Relaxed crystal structures

VSi(BO3)2 (R-3), relaxed in r2SCAN+U:
{"group": "R-3", "cell": {"a": 4.523, "c": 14.312}, "sites": [["V", "3a", 0, 0, 0], ["Si", "3b", 0, 0, 0.5], ["B", "6c", 0, 0, 0.2373], ["O", "18f", 0.2812, -0.0413, 0.2397]]}
